Relaxed structures from a DFT study of these cases:
- a 2-atom Bi cluster on Ru(0001), with a quarter layer of O in hcp hollows (2×2)
- a single Bi adatom on Ru(0001), with a quarter layer of O in hcp hollows (2×2)
- a 3-atom Bi cluster on Ru(0001), with a quarter layer of O in hcp hollows (2×2)
- a 4-atom Bi cluster on Ru(0001), with a quarter layer of O in hcp hollows (2×2)
- a 5-atom Bi cluster on Ru(0001), with a quarter layer of O in hcp hollows (2×2)
- a 6-atom Bi cluster on Ru(0001), with a quarter layer of O in hcp hollows (2×2)

They can include metastable forms and reference structures, such as a clean host or a free molecule. Learned potentials proposed many of the starting structures, and made any amorphous part.

A slab (Bi3O4Ru64), relaxed in r2SCAN+rVV10 with the first 32 atoms held:
71
Lattice="10.788 0 0 -5.394 9.3427 0 0 0 26" pbc="T T F"
Ru -0.004 1.56 2
Ru 2.693 1.56 2
Ru 5.39 1.56 2
Ru 8.087 1.56 2
Ru -1.353 3.896 2
Ru 1.344 3.896 2
Ru 4.041 3.896 2
Ru 6.738 3.896 2
Ru -2.701 6.231 2
Ru -0.004 6.231 2
Ru 2.693 6.231 2
Ru 5.39 6.231 2
Ru -4.05 8.567 2
Ru -1.353 8.567 2
Ru 1.344 8.567 2
Ru 4.041 8.567 2
Ru 1.344 0.781 4.126
Ru 4.041 0.781 4.126
Ru 6.738 0.781 4.126
Ru 9.435 0.781 4.126
Ru -0.004 3.117 4.126
Ru 2.693 3.117 4.126
Ru 5.39 3.117 4.126
Ru 8.087 3.117 4.126
Ru -1.353 5.453 4.126
Ru 1.344 5.453 4.126
Ru 4.041 5.453 4.126
Ru 6.738 5.453 4.126
Ru -2.701 7.788 4.126
Ru -0.004 7.788 4.126
Ru 2.693 7.788 4.126
Ru 5.39 7.788 4.126
Ru 2.7 1.535 6.242
Ru 8.079 1.535 6.242
Ru -0.004 1.567 6.238
Ru 5.39 1.561 6.214
Ru -2.696 6.231 6.221
Ru 2.687 6.231 6.221
Ru -4.025 8.574 6.245
Ru 4.017 8.574 6.245
Ru -1.327 3.906 6.28
Ru 1.318 3.906 6.28
Ru 4.065 3.91 6.262
Ru 6.714 3.91 6.262
Ru -0.004 6.201 6.262
Ru 5.39 6.219 6.26
Ru -1.366 8.579 6.259
Ru 1.358 8.579 6.259
Ru 1.453 0.71 8.325
Ru 9.326 0.711 8.325
Ru 2.702 3.1 8.287
Ru 8.078 3.1 8.287
Ru -0.004 7.771 8.267
Ru 5.39 7.8 8.251
Ru -2.697 7.902 8.343
Ru 2.689 7.902 8.343
Ru 3.97 0.742 8.358
Ru 6.809 0.742 8.358
Ru 5.39 3.202 8.363
Ru -1.293 5.437 8.422
Ru 1.284 5.437 8.421
Ru 4.132 5.416 8.358
Ru 6.647 5.416 8.358
Ru -0.004 3.18 8.529
O 5.39 1.55 9.5
O -2.781 6.344 9.51
O 2.773 6.344 9.51
O -0.005 1.322 9.576
Bi -1.991 3.943 10.746
Bi 1.977 3.943 10.745
Bi -0.007 1.889 11.688

A slab (Bi3O4Ru64), relaxed in r2SCAN+rVV10 with the first 32 atoms held:
71
Lattice="10.788 0 0 -5.394 9.3427 0 0 0 26" pbc="T T F"
Ru -0.004 1.56 2
Ru 2.693 1.56 2
Ru 5.39 1.56 2
Ru 8.087 1.56 2
Ru -1.353 3.896 2
Ru 1.344 3.896 2
Ru 4.041 3.896 2
Ru 6.738 3.896 2
Ru -2.701 6.231 2
Ru -0.004 6.231 2
Ru 2.693 6.231 2
Ru 5.39 6.231 2
Ru -4.05 8.567 2
Ru -1.353 8.567 2
Ru 1.344 8.567 2
Ru 4.041 8.567 2
Ru 1.344 0.781 4.126
Ru 4.041 0.781 4.126
Ru 6.738 0.781 4.126
Ru 9.435 0.781 4.126
Ru -0.004 3.117 4.126
Ru 2.693 3.117 4.126
Ru 5.39 3.117 4.126
Ru 8.087 3.117 4.126
Ru -1.353 5.453 4.126
Ru 1.344 5.453 4.126
Ru 4.041 5.453 4.126
Ru 6.738 5.453 4.126
Ru -2.701 7.788 4.126
Ru -0.004 7.788 4.126
Ru 2.693 7.788 4.126
Ru 5.39 7.788 4.126
Ru -0.016 1.556 6.225
Ru 5.392 1.556 6.221
Ru 6.703 3.912 6.249
Ru -2.708 6.231 6.216
Ru 2.688 6.24 6.221
Ru 2.692 1.536 6.257
Ru 8.084 1.52 6.279
Ru -1.325 3.916 6.253
Ru 1.324 3.909 6.257
Ru 4.057 3.907 6.262
Ru -0.013 6.211 6.263
Ru 5.385 6.195 6.25
Ru -4.021 8.584 6.253
Ru -1.374 8.572 6.262
Ru 1.371 8.585 6.276
Ru 4.006 8.586 6.279
Ru 1.437 0.743 8.346
Ru 2.692 3.117 8.258
Ru 8.09 3.147 8.269
Ru 0.008 3.221 8.346
Ru 0.011 7.797 8.271
Ru 5.416 7.778 8.27
Ru 3.946 0.725 8.35
Ru 6.762 0.745 8.424
Ru 5.378 3.211 8.357
Ru -1.278 5.414 8.361
Ru 1.247 5.4 8.35
Ru 4.112 5.4 8.356
Ru 6.653 5.405 8.36
Ru 2.671 7.834 8.426
Ru -2.7 7.878 8.361
Ru 9.4 0.763 8.533
O 5.252 1.584 9.532
O 0.162 1.66 9.542
O 2.641 6.105 9.532
O -2.709 6.23 9.496
Bi 7.946 2.003 10.663
Bi 4.35 8.226 10.664
Bi 8.653 0.335 12.914

A slab (Bi3O4Ru64), relaxed in RPBE with the first 32 atoms held:
71
Lattice="10.788 0 0 -5.394 9.3427 0 0 0 26" pbc="T T F"
Ru -0.004 1.56 2
Ru 2.693 1.56 2
Ru 5.39 1.56 2
Ru 8.087 1.56 2
Ru -1.353 3.896 2
Ru 1.344 3.896 2
Ru 4.041 3.896 2
Ru 6.738 3.896 2
Ru -2.701 6.231 2
Ru -0.004 6.231 2
Ru 2.693 6.231 2
Ru 5.39 6.231 2
Ru -4.05 8.567 2
Ru -1.353 8.567 2
Ru 1.344 8.567 2
Ru 4.041 8.567 2
Ru 1.344 0.781 4.126
Ru 4.041 0.781 4.126
Ru 6.738 0.781 4.126
Ru 9.435 0.781 4.126
Ru -0.004 3.117 4.126
Ru 2.693 3.117 4.126
Ru 5.39 3.117 4.126
Ru 8.087 3.117 4.126
Ru -1.353 5.453 4.126
Ru 1.344 5.453 4.126
Ru 4.041 5.453 4.126
Ru 6.738 5.453 4.126
Ru -2.701 7.788 4.126
Ru -0.004 7.788 4.126
Ru 2.693 7.788 4.126
Ru 5.39 7.788 4.126
Ru -0.004 1.56 6.249
Ru 2.691 1.545 6.3
Ru 8.089 1.545 6.3
Ru 5.39 1.567 6.269
Ru -1.339 3.901 6.3
Ru 1.33 3.901 6.3
Ru 4.053 3.902 6.33
Ru 6.726 3.902 6.33
Ru -2.708 6.228 6.269
Ru -0.004 6.215 6.299
Ru 2.699 6.228 6.269
Ru 5.39 6.217 6.331
Ru -4.038 8.576 6.3
Ru -1.366 8.575 6.299
Ru 1.358 8.575 6.299
Ru 4.029 8.576 6.3
Ru -0.004 7.788 8.338
Ru 1.407 0.745 8.447
Ru 3.962 0.725 8.427
Ru 6.817 0.725 8.427
Ru 9.373 0.745 8.447
Ru 2.68 3.11 8.388
Ru 8.1 3.109 8.388
Ru -0.004 3.189 8.447
Ru -1.264 5.412 8.427
Ru 1.256 5.413 8.427
Ru 5.39 7.803 8.389
Ru -2.692 7.885 8.427
Ru 2.684 7.885 8.427
Ru 5.39 3.139 8.612
Ru 4.061 5.441 8.612
Ru 6.719 5.442 8.612
O 5.39 1.303 9.681
O -0.004 1.559 9.655
O -2.478 6.36 9.681
O 2.47 6.36 9.682
Bi 3.722 3.711 10.86
Bi 7.059 3.711 10.86
Bi 5.39 6.601 10.86

A slab (Bi3O4Ru64), relaxed in PBEsol with the first 32 atoms held:
71
Lattice="10.788 0 0 -5.394 9.3427 0 0 0 26" pbc="T T F"
Ru -0.004 1.56 2
Ru 2.693 1.56 2
Ru 5.39 1.56 2
Ru 8.087 1.56 2
Ru -1.353 3.896 2
Ru 1.344 3.896 2
Ru 4.041 3.896 2
Ru 6.738 3.896 2
Ru -2.701 6.231 2
Ru -0.004 6.231 2
Ru 2.693 6.231 2
Ru 5.39 6.231 2
Ru -4.05 8.567 2
Ru -1.353 8.567 2
Ru 1.344 8.567 2
Ru 4.041 8.567 2
Ru 1.344 0.781 4.126
Ru 4.041 0.781 4.126
Ru 6.738 0.781 4.126
Ru 9.435 0.781 4.126
Ru -0.004 3.117 4.126
Ru 2.693 3.117 4.126
Ru 5.39 3.117 4.126
Ru 8.087 3.117 4.126
Ru -1.353 5.453 4.126
Ru 1.344 5.453 4.126
Ru 4.041 5.453 4.126
Ru 6.738 5.453 4.126
Ru -2.701 7.788 4.126
Ru -0.004 7.788 4.126
Ru 2.693 7.788 4.126
Ru 5.39 7.788 4.126
Ru 2.692 1.54 6.241
Ru 8.088 1.54 6.241
Ru -0.004 1.56 6.205
Ru 5.39 1.564 6.222
Ru -1.335 3.904 6.241
Ru 1.326 3.905 6.241
Ru -2.705 6.229 6.222
Ru -0.004 6.217 6.242
Ru 2.697 6.229 6.222
Ru -4.033 8.578 6.241
Ru -1.365 8.574 6.242
Ru 1.357 8.574 6.242
Ru 4.025 8.578 6.241
Ru 4.054 3.903 6.265
Ru 6.725 3.903 6.265
Ru 5.39 6.216 6.265
Ru -0.004 7.788 8.247
Ru 1.413 0.742 8.339
Ru 3.955 0.724 8.326
Ru 6.825 0.724 8.326
Ru 9.367 0.742 8.34
Ru 2.675 3.107 8.278
Ru 8.105 3.106 8.278
Ru -0.004 3.195 8.339
Ru -1.26 5.407 8.326
Ru 1.252 5.407 8.326
Ru 5.39 7.809 8.278
Ru -2.695 7.891 8.326
Ru 2.686 7.891 8.326
Ru 5.39 3.139 8.464
Ru 4.061 5.441 8.464
Ru 6.719 5.441 8.464
O 5.39 1.34 9.511
O -0.004 1.559 9.483
O -2.51 6.34 9.511
O 2.503 6.34 9.511
Bi 3.746 3.725 10.664
Bi 7.034 3.725 10.664
Bi 5.39 6.572 10.664

A slab (Bi3O4Ru64), relaxed in RPBE with the first 32 atoms held:
71
Lattice="10.788 0 0 -5.394 9.3427 0 0 0 26" pbc="T T F"
Ru -0.004 1.56 2
Ru 2.693 1.56 2
Ru 5.39 1.56 2
Ru 8.087 1.56 2
Ru -1.353 3.896 2
Ru 1.344 3.896 2
Ru 4.041 3.896 2
Ru 6.738 3.896 2
Ru -2.701 6.231 2
Ru -0.004 6.231 2
Ru 2.693 6.231 2
Ru 5.39 6.231 2
Ru -4.05 8.567 2
Ru -1.353 8.567 2
Ru 1.344 8.567 2
Ru 4.041 8.567 2
Ru 1.344 0.781 4.126
Ru 4.041 0.781 4.126
Ru 6.738 0.781 4.126
Ru 9.435 0.781 4.126
Ru -0.004 3.117 4.126
Ru 2.693 3.117 4.126
Ru 5.39 3.117 4.126
Ru 8.087 3.117 4.126
Ru -1.353 5.453 4.126
Ru 1.344 5.453 4.126
Ru 4.041 5.453 4.126
Ru 6.738 5.453 4.126
Ru -2.701 7.788 4.126
Ru -0.004 7.788 4.126
Ru 2.693 7.788 4.126
Ru 5.39 7.788 4.126
Ru 2.701 1.538 6.294
Ru 8.093 1.536 6.337
Ru -0.012 1.555 6.273
Ru 5.393 1.555 6.264
Ru -1.342 3.908 6.293
Ru 1.329 3.913 6.294
Ru 4.052 3.902 6.312
Ru 6.72 3.906 6.318
Ru -2.701 6.231 6.254
Ru -0.008 6.216 6.311
Ru 2.691 6.236 6.264
Ru 5.39 6.21 6.318
Ru -4.034 8.569 6.293
Ru -1.367 8.571 6.311
Ru 1.369 8.581 6.318
Ru 4.024 8.584 6.337
Ru 2.685 3.112 8.335
Ru 1.426 0.743 8.409
Ru 3.951 0.728 8.437
Ru 8.098 3.13 8.392
Ru 0.004 3.207 8.409
Ru 1.252 5.401 8.437
Ru 0.007 7.795 8.358
Ru 5.407 7.791 8.392
Ru 6.773 0.742 8.526
Ru 5.377 3.201 8.454
Ru -1.29 5.414 8.455
Ru 4.108 5.399 8.454
Ru 6.671 5.413 8.462
Ru 2.677 7.838 8.526
Ru -2.703 7.862 8.455
Ru 9.398 0.759 8.688
O 5.239 1.574 9.668
O 2.629 6.093 9.668
O -2.69 6.238 9.652
O 0.236 1.698 9.776
Bi 7.754 2.083 10.921
Bi 4.327 8.015 10.92
Bi -0.256 1.414 11.975

A slab (Bi3O4Ru64), relaxed in PBEsol with the first 32 atoms held:
71
Lattice="10.788 0 0 -5.394 9.3427 0 0 0 26" pbc="T T F"
Ru -0.004 1.56 2
Ru 2.693 1.56 2
Ru 5.39 1.56 2
Ru 8.087 1.56 2
Ru -1.353 3.896 2
Ru 1.344 3.896 2
Ru 4.041 3.896 2
Ru 6.738 3.896 2
Ru -2.701 6.231 2
Ru -0.004 6.231 2
Ru 2.693 6.231 2
Ru 5.39 6.231 2
Ru -4.05 8.567 2
Ru -1.353 8.567 2
Ru 1.344 8.567 2
Ru 4.041 8.567 2
Ru 1.344 0.781 4.126
Ru 4.041 0.781 4.126
Ru 6.738 0.781 4.126
Ru 9.435 0.781 4.126
Ru -0.004 3.117 4.126
Ru 2.693 3.117 4.126
Ru 5.39 3.117 4.126
Ru 8.087 3.117 4.126
Ru -1.353 5.453 4.126
Ru 1.344 5.453 4.126
Ru 4.041 5.453 4.126
Ru 6.738 5.453 4.126
Ru -2.701 7.788 4.126
Ru -0.004 7.788 4.126
Ru 2.693 7.788 4.126
Ru 5.39 7.788 4.126
Ru 2.694 1.537 6.249
Ru -0.01 1.555 6.219
Ru 5.395 1.555 6.214
Ru -1.325 3.911 6.245
Ru 1.326 3.906 6.25
Ru 6.707 3.911 6.244
Ru -2.703 6.229 6.211
Ru 2.692 6.235 6.214
Ru 5.388 6.195 6.244
Ru -4.021 8.58 6.245
Ru 8.088 1.522 6.27
Ru 4.057 3.903 6.255
Ru -0.01 6.212 6.255
Ru -1.371 8.57 6.255
Ru 1.371 8.581 6.267
Ru 4.01 8.585 6.27
Ru 2.693 3.116 8.249
Ru 1.435 0.742 8.333
Ru 3.954 0.728 8.335
Ru 8.091 3.147 8.263
Ru 0.009 3.213 8.333
Ru 5.382 3.202 8.344
Ru -1.278 5.413 8.347
Ru 1.255 5.402 8.336
Ru 4.113 5.4 8.344
Ru 6.663 5.408 8.346
Ru 0.008 7.794 8.261
Ru 5.419 7.775 8.263
Ru -2.697 7.87 8.347
Ru 6.759 0.742 8.404
Ru 2.67 7.823 8.404
Ru 9.405 0.762 8.502
O 5.261 1.581 9.516
O 0.156 1.65 9.523
O 2.648 6.106 9.516
O -2.702 6.229 9.479
Bi 7.944 1.971 10.64
Bi 4.324 8.236 10.64
Bi 8.747 0.385 12.919

A slab (Bi4O4Ru64), relaxed in r2SCAN+rVV10 with the first 32 atoms held:
72
Lattice="10.788 0 0 -5.394 9.3427 0 0 0 26" pbc="T T F"
Ru -0.004 1.56 2
Ru 2.693 1.56 2
Ru 5.39 1.56 2
Ru 8.087 1.56 2
Ru -1.353 3.896 2
Ru 1.344 3.896 2
Ru 4.041 3.896 2
Ru 6.738 3.896 2
Ru -2.701 6.231 2
Ru -0.004 6.231 2
Ru 2.693 6.231 2
Ru 5.39 6.231 2
Ru -4.05 8.567 2
Ru -1.353 8.567 2
Ru 1.344 8.567 2
Ru 4.041 8.567 2
Ru 1.344 0.781 4.126
Ru 4.041 0.781 4.126
Ru 6.738 0.781 4.126
Ru 9.435 0.781 4.126
Ru -0.004 3.117 4.126
Ru 2.693 3.117 4.126
Ru 5.39 3.117 4.126
Ru 8.087 3.117 4.126
Ru -1.353 5.453 4.126
Ru 1.344 5.453 4.126
Ru 4.041 5.453 4.126
Ru 6.738 5.453 4.126
Ru -2.701 7.788 4.126
Ru -0.004 7.788 4.126
Ru 2.693 7.788 4.126
Ru 5.39 7.788 4.126
Ru -0.01 1.559 6.197
Ru 5.391 1.559 6.197
Ru -2.704 6.233 6.204
Ru 2.69 6.237 6.197
Ru 2.691 1.541 6.255
Ru 8.085 1.536 6.258
Ru -1.334 3.906 6.272
Ru 1.326 3.906 6.255
Ru 4.057 3.907 6.256
Ru 6.716 3.906 6.271
Ru -0.003 6.21 6.272
Ru 5.385 6.21 6.272
Ru -4.033 8.581 6.272
Ru -1.372 8.581 6.271
Ru 1.364 8.581 6.258
Ru 4.018 8.581 6.258
Ru 6.826 0.731 8.349
Ru 9.342 0.73 8.35
Ru 2.692 3.117 8.275
Ru 8.085 3.103 8.28
Ru 0.007 7.796 8.28
Ru 5.376 7.796 8.279
Ru 2.691 7.896 8.35
Ru 1.389 0.748 8.403
Ru 3.992 0.748 8.403
Ru -0.012 3.176 8.404
Ru 5.394 3.176 8.403
Ru -1.303 5.424 8.371
Ru 1.289 5.43 8.404
Ru 4.092 5.431 8.404
Ru 6.684 5.423 8.371
Ru -2.703 7.85 8.372
O -0.106 1.503 9.53
O 5.486 1.504 9.53
O -2.703 6.232 9.524
O 2.691 6.348 9.53
Bi -0.065 4.709 10.715
Bi 5.446 4.708 10.715
Bi -2.703 9.281 10.715
Bi 2.691 3.12 10.902

A slab (Bi4O4Ru64), relaxed in r2SCAN+rVV10 with the first 32 atoms held:
72
Lattice="10.788 0 0 -5.394 9.3427 0 0 0 26" pbc="T T F"
Ru -0.004 1.56 2
Ru 2.693 1.56 2
Ru 5.39 1.56 2
Ru 8.087 1.56 2
Ru -1.353 3.896 2
Ru 1.344 3.896 2
Ru 4.041 3.896 2
Ru 6.738 3.896 2
Ru -2.701 6.231 2
Ru -0.004 6.231 2
Ru 2.693 6.231 2
Ru 5.39 6.231 2
Ru -4.05 8.567 2
Ru -1.353 8.567 2
Ru 1.344 8.567 2
Ru 4.041 8.567 2
Ru 1.344 0.781 4.126
Ru 4.041 0.781 4.126
Ru 6.738 0.781 4.126
Ru 9.435 0.781 4.126
Ru -0.004 3.117 4.126
Ru 2.693 3.117 4.126
Ru 5.39 3.117 4.126
Ru 8.087 3.117 4.126
Ru -1.353 5.453 4.126
Ru 1.344 5.453 4.126
Ru 4.041 5.453 4.126
Ru 6.738 5.453 4.126
Ru -2.701 7.788 4.126
Ru -0.004 7.788 4.126
Ru 2.693 7.788 4.126
Ru 5.39 7.788 4.126
Ru -0.001 1.561 6.216
Ru 5.386 1.561 6.216
Ru -2.701 6.233 6.228
Ru 2.693 6.22 6.21
Ru 2.692 1.535 6.266
Ru 8.087 1.545 6.278
Ru -1.335 3.902 6.255
Ru 1.325 3.91 6.252
Ru 4.061 3.91 6.252
Ru 6.72 3.902 6.255
Ru -0.002 6.219 6.268
Ru 5.388 6.219 6.268
Ru -4.037 8.582 6.26
Ru -1.366 8.582 6.26
Ru 1.362 8.58 6.264
Ru 4.023 8.58 6.264
Ru 2.693 3.125 8.261
Ru 8.087 3.124 8.278
Ru -0.004 3.186 8.348
Ru 5.389 3.186 8.348
Ru -0.01 7.785 8.32
Ru 5.395 7.785 8.32
Ru 1.429 0.738 8.361
Ru 3.956 0.738 8.361
Ru 6.751 0.751 8.399
Ru 9.423 0.752 8.399
Ru -1.299 5.381 8.368
Ru 1.266 5.402 8.389
Ru 4.119 5.402 8.388
Ru 6.684 5.382 8.369
Ru -2.701 7.887 8.364
Ru 2.693 7.865 8.35
O 0.092 1.615 9.531
O 5.293 1.614 9.531
O -2.701 6.248 9.508
O 2.694 6.181 9.487
Bi 8.087 0.151 10.713
Bi -0.027 6.469 10.744
Bi 5.416 6.473 10.744
Bi 2.694 6.879 12.212

A slab (Bi4O4Ru64), relaxed in r2SCAN+rVV10 with the first 32 atoms held:
72
Lattice="10.788 0 0 -5.394 9.3427 0 0 0 26" pbc="T T F"
Ru -0.004 1.56 2
Ru 2.693 1.56 2
Ru 5.39 1.56 2
Ru 8.087 1.56 2
Ru -1.353 3.896 2
Ru 1.344 3.896 2
Ru 4.041 3.896 2
Ru 6.738 3.896 2
Ru -2.701 6.231 2
Ru -0.004 6.231 2
Ru 2.693 6.231 2
Ru 5.39 6.231 2
Ru -4.05 8.567 2
Ru -1.353 8.567 2
Ru 1.344 8.567 2
Ru 4.041 8.567 2
Ru 1.344 0.781 4.126
Ru 4.041 0.781 4.126
Ru 6.738 0.781 4.126
Ru 9.435 0.781 4.126
Ru -0.004 3.117 4.126
Ru 2.693 3.117 4.126
Ru 5.39 3.117 4.126
Ru 8.087 3.117 4.126
Ru -1.353 5.453 4.126
Ru 1.344 5.453 4.126
Ru 4.041 5.453 4.126
Ru 6.738 5.453 4.126
Ru -2.701 7.788 4.126
Ru -0.004 7.788 4.126
Ru 2.693 7.788 4.126
Ru 5.39 7.788 4.126
Ru 2.702 1.537 6.248
Ru -0.004 1.556 6.227
Ru 5.394 1.559 6.219
Ru 4.059 3.911 6.248
Ru -2.699 6.235 6.211
Ru 2.686 6.228 6.234
Ru 5.382 6.211 6.249
Ru -4.028 8.574 6.245
Ru 8.094 1.547 6.283
Ru -1.34 3.899 6.29
Ru 1.319 3.901 6.255
Ru 6.727 3.912 6.265
Ru -0.009 6.205 6.255
Ru -1.361 8.58 6.258
Ru 1.371 8.58 6.259
Ru 4.019 8.576 6.269
Ru 1.416 0.734 8.331
Ru 2.69 3.109 8.259
Ru 5.357 3.177 8.345
Ru 0.002 7.776 8.297
Ru 5.399 7.785 8.259
Ru 6.828 0.731 8.362
Ru 9.354 0.716 8.365
Ru 3.964 0.768 8.385
Ru 8.068 3.125 8.373
Ru 0.028 3.177 8.392
Ru -1.269 5.407 8.396
Ru 1.293 5.418 8.359
Ru 4.083 5.409 8.352
Ru 6.647 5.43 8.37
Ru -2.708 7.891 8.369
Ru 2.693 7.874 8.369
O 0.029 1.446 9.512
O 5.432 1.556 9.513
O 2.696 6.245 9.523
O -2.737 6.277 9.469
Bi -1.022 8.476 10.719
Bi -1.286 3.669 10.831
Bi 6.348 4.184 10.809
Bi -2.384 6.132 12.192

A slab (Bi4O4Ru64), relaxed in RPBE with the first 32 atoms held:
72
Lattice="10.788 0 0 -5.394 9.3427 0 0 0 26" pbc="T T F"
Ru -0.004 1.56 2
Ru 2.693 1.56 2
Ru 5.39 1.56 2
Ru 8.087 1.56 2
Ru -1.353 3.896 2
Ru 1.344 3.896 2
Ru 4.041 3.896 2
Ru 6.738 3.896 2
Ru -2.701 6.231 2
Ru -0.004 6.231 2
Ru 2.693 6.231 2
Ru 5.39 6.231 2
Ru -4.05 8.567 2
Ru -1.353 8.567 2
Ru 1.344 8.567 2
Ru 4.041 8.567 2
Ru 1.344 0.781 4.126
Ru 4.041 0.781 4.126
Ru 6.738 0.781 4.126
Ru 9.435 0.781 4.126
Ru -0.004 3.117 4.126
Ru 2.693 3.117 4.126
Ru 5.39 3.117 4.126
Ru 8.087 3.117 4.126
Ru -1.353 5.453 4.126
Ru 1.344 5.453 4.126
Ru 4.041 5.453 4.126
Ru 6.738 5.453 4.126
Ru -2.701 7.788 4.126
Ru -0.004 7.788 4.126
Ru 2.693 7.788 4.126
Ru 5.39 7.788 4.126
Ru -0.005 1.558 6.237
Ru 5.392 1.558 6.237
Ru -2.7 6.231 6.245
Ru 2.694 6.233 6.237
Ru 2.694 1.547 6.315
Ru 8.088 1.542 6.304
Ru -1.333 3.902 6.325
Ru 1.335 3.901 6.315
Ru 4.053 3.901 6.315
Ru 6.72 3.902 6.325
Ru 0 6.211 6.326
Ru 5.387 6.211 6.325
Ru -4.033 8.579 6.325
Ru -1.368 8.579 6.325
Ru 1.36 8.575 6.304
Ru 4.027 8.575 6.304
Ru 6.822 0.733 8.438
Ru 9.353 0.733 8.439
Ru 2.693 3.116 8.395
Ru 8.088 3.103 8.368
Ru 0.009 7.795 8.368
Ru 5.378 7.795 8.368
Ru 2.694 7.883 8.439
Ru 1.38 0.75 8.51
Ru 4.007 0.75 8.51
Ru -0.012 3.162 8.51
Ru 5.4 3.162 8.51
Ru -1.312 5.429 8.47
Ru 1.301 5.437 8.51
Ru 4.086 5.437 8.51
Ru 6.699 5.429 8.47
Ru -2.7 7.834 8.47
O -0.115 1.494 9.685
O 5.503 1.494 9.684
O -2.7 6.231 9.684
O 2.694 6.36 9.685
Bi -0.069 4.71 10.866
Bi 5.455 4.71 10.867
Bi -2.701 9.272 10.866
Bi 2.693 3.118 11.086

A slab (Bi4O4Ru64), relaxed in PBEsol with the first 32 atoms held:
72
Lattice="10.788 0 0 -5.394 9.3427 0 0 0 26" pbc="T T F"
Ru -0.004 1.56 2
Ru 2.693 1.56 2
Ru 5.39 1.56 2
Ru 8.087 1.56 2
Ru -1.353 3.896 2
Ru 1.344 3.896 2
Ru 4.041 3.896 2
Ru 6.738 3.896 2
Ru -2.701 6.231 2
Ru -0.004 6.231 2
Ru 2.693 6.231 2
Ru 5.39 6.231 2
Ru -4.05 8.567 2
Ru -1.353 8.567 2
Ru 1.344 8.567 2
Ru 4.041 8.567 2
Ru 1.344 0.781 4.126
Ru 4.041 0.781 4.126
Ru 6.738 0.781 4.126
Ru 9.435 0.781 4.126
Ru -0.004 3.117 4.126
Ru 2.693 3.117 4.126
Ru 5.39 3.117 4.126
Ru 8.087 3.117 4.126
Ru -1.353 5.453 4.126
Ru 1.344 5.453 4.126
Ru 4.041 5.453 4.126
Ru 6.738 5.453 4.126
Ru -2.701 7.788 4.126
Ru -0.004 7.788 4.126
Ru 2.693 7.788 4.126
Ru 5.39 7.788 4.126
Ru 2.693 1.541 6.246
Ru 8.088 1.537 6.249
Ru -0.008 1.557 6.192
Ru 5.395 1.557 6.192
Ru 1.329 3.904 6.247
Ru 4.058 3.904 6.247
Ru -2.7 6.231 6.198
Ru 2.694 6.236 6.192
Ru 1.364 8.577 6.249
Ru 4.023 8.577 6.249
Ru -1.333 3.903 6.264
Ru 6.72 3.903 6.264
Ru -0.001 6.21 6.264
Ru 5.388 6.21 6.264
Ru -4.033 8.578 6.264
Ru -1.368 8.579 6.264
Ru 6.826 0.731 8.334
Ru 9.349 0.731 8.334
Ru 2.693 3.116 8.262
Ru 8.087 3.101 8.273
Ru 0.01 7.795 8.273
Ru 5.377 7.795 8.273
Ru 2.694 7.888 8.334
Ru 1.389 0.749 8.386
Ru 3.999 0.75 8.386
Ru -0.009 3.17 8.386
Ru 5.396 3.17 8.386
Ru -1.304 5.424 8.358
Ru 1.296 5.43 8.386
Ru 4.091 5.43 8.386
Ru 6.691 5.424 8.358
Ru -2.7 7.843 8.358
O -0.101 1.503 9.511
O 5.488 1.503 9.512
O -2.7 6.231 9.511
O 2.694 6.343 9.511
Bi -0.057 4.704 10.688
Bi 5.444 4.704 10.688
Bi -2.7 9.285 10.687
Bi 2.693 3.118 10.879

A slab (Bi4O4Ru64), relaxed in RPBE with the first 32 atoms held:
72
Lattice="10.788 0 0 -5.394 9.3427 0 0 0 26" pbc="T T F"
Ru -0.004 1.56 2
Ru 2.693 1.56 2
Ru 5.39 1.56 2
Ru 8.087 1.56 2
Ru -1.353 3.896 2
Ru 1.344 3.896 2
Ru 4.041 3.896 2
Ru 6.738 3.896 2
Ru -2.701 6.231 2
Ru -0.004 6.231 2
Ru 2.693 6.231 2
Ru 5.39 6.231 2
Ru -4.05 8.567 2
Ru -1.353 8.567 2
Ru 1.344 8.567 2
Ru 4.041 8.567 2
Ru 1.344 0.781 4.126
Ru 4.041 0.781 4.126
Ru 6.738 0.781 4.126
Ru 9.435 0.781 4.126
Ru -0.004 3.117 4.126
Ru 2.693 3.117 4.126
Ru 5.39 3.117 4.126
Ru 8.087 3.117 4.126
Ru -1.353 5.453 4.126
Ru 1.344 5.453 4.126
Ru 4.041 5.453 4.126
Ru 6.738 5.453 4.126
Ru -2.701 7.788 4.126
Ru -0.004 7.788 4.126
Ru 2.693 7.788 4.126
Ru 5.39 7.788 4.126
Ru 2.693 6.224 6.248
Ru 2.693 1.54 6.317
Ru 8.087 1.546 6.331
Ru -0.004 1.561 6.257
Ru 5.389 1.561 6.257
Ru -1.338 3.901 6.304
Ru 1.328 3.908 6.304
Ru 4.057 3.908 6.304
Ru 6.724 3.901 6.304
Ru -2.701 6.234 6.266
Ru -0.002 6.224 6.323
Ru 5.387 6.224 6.323
Ru -4.04 8.579 6.311
Ru -1.362 8.579 6.311
Ru 1.36 8.578 6.319
Ru 4.026 8.578 6.319
Ru 2.693 3.125 8.35
Ru 8.087 3.122 8.367
Ru -0.004 3.18 8.44
Ru 5.39 3.18 8.44
Ru -0.009 7.787 8.423
Ru 2.693 7.847 8.447
Ru 5.395 7.787 8.422
Ru 1.42 0.745 8.455
Ru 3.966 0.745 8.455
Ru 6.742 0.761 8.509
Ru 9.431 0.761 8.509
Ru -1.312 5.389 8.462
Ru 1.279 5.41 8.496
Ru 4.106 5.41 8.496
Ru 6.697 5.389 8.462
Ru -2.701 7.874 8.459
O 0.102 1.626 9.687
O 5.283 1.626 9.687
O -2.701 6.248 9.677
O 2.693 6.173 9.66
Bi 8.087 0.121 10.874
Bi -0.008 6.484 10.912
Bi 5.395 6.486 10.912
Bi 2.694 6.87 12.525
